Relaxed crystal structures

RbMnH3 (P63/mmc), relaxed in r2SCAN:
{"group": "P6_3/mmc", "cell": {"a": 6.076, "c": 5.124}, "sites": [["Rb", "2c", "1/3", "2/3", 0.25], ["Mn", "2a", 0, 0, 0], ["H", "6h", 0.8648, 0.7296, 0.25]]}

RbCaH3 (Pm-3m), relaxed in PBE:
{"group": "Pm-3m", "cell": {"a": 4.541}, "sites": [["Rb", "1a", 0, 0, 0], ["Ca", "1b", 0.5, 0.5, 0.5], ["H", "3c", 0, 0.5, 0.5]]}

CaCoH3 (Pm-3m), relaxed in r2SCAN:
{"group": "Pm-3m", "cell": {"a": 3.524}, "sites": [["Ca", "1a", 0, 0, 0], ["Co", "1b", 0.5, 0.5, 0.5], ["H", "3c", 0, 0.5, 0.5]]}

LiCoH3 (Pm-3m), relaxed in r2SCAN:
{"group": "Pm-3m", "cell": {"a": 3.221}, "sites": [["Li", "1a", 0, 0, 0], ["Co", "1b", 0.5, 0.5, 0.5], ["H", "3c", 0, 0.5, 0.5]]}

LiCoH3 (Pm-3m), no spin, relaxed in r2SCAN:
{"group": "Pm-3m", "cell": {"a": 3.18}, "sites": [["Li", "1a", 0, 0, 0], ["Co", "1b", 0.5, 0.5, 0.5], ["H", "3c", 0, 0.5, 0.5]]}

LiFeH3 (Pm-3m), relaxed in r2SCAN:
{"group": "Pm-3m", "cell": {"a": 3.2}, "sites": [["Li", "1a", 0, 0, 0], ["Fe", "1b", 0.5, 0.5, 0.5], ["H", "3c", 0, 0.5, 0.5]]}

VNiH3 (Cmcm), relaxed in r2SCAN:
{"group": "Cmcm", "cell": {"a": 2.9, "b": 10.552, "c": 4.424}, "sites": [["V", "4c", 0, 0.1719, 0.25], ["Ni", "4c", 0, 0.4392, 0.25], ["H", "4c", 0, 0.9961, 0.25], ["H", "8f", 0, 0.3216, 0.488]]}

VNiH3 (Cmcm), no spin, relaxed in r2SCAN:
{"group": "Cmcm", "cell": {"a": 2.796, "b": 10.484, "c": 4.434}, "sites": [["V", "4c", 0, 0.1782, 0.25], ["Ni", "4c", 0, 0.4418, 0.25], ["H", "4c", 0, 1.0073, 0.25], ["H", "8f", 0, 0.322, 0.488]]}

TiFeH3 (P4mm), relaxed in r2SCAN:
{"group": "P4mm", "cell": {"a": 2.895, "c": 4.171}, "sites": [["Ti", "1a", 0, 0, 0], ["Fe", "1b", 0.5, 0.5, 0.4683], ["H", "1b", 0.5, 0.5, 0.0764], ["H", "2c", 0.5, 0, 0.6931]]}

ZrCoH3 (Cmcm), relaxed in PBE:
{"group": "Cmcm", "cell": {"a": 3.509, "b": 10.462, "c": 4.326}, "sites": [["Zr", "4c", 0, 0.1346, 0.25], ["Co", "4c", 0, 0.427, 0.25], ["H", "4c", 0, 0.9271, 0.25], ["H", "8f", 0, 0.3127, 0.5027]]}

TiNiH3 (Cmcm), relaxed in r2SCAN:
{"group": "Cmcm", "cell": {"a": 3.283, "b": 9.978, "c": 4.15}, "sites": [["Ti", "4c", 0, 0.1434, 0.25], ["Ni", "4c", 0, 0.4307, 0.25], ["H", "4c", 0, 0.9362, 0.25], ["H", "8f", 0, 0.3105, 0.5091]]}
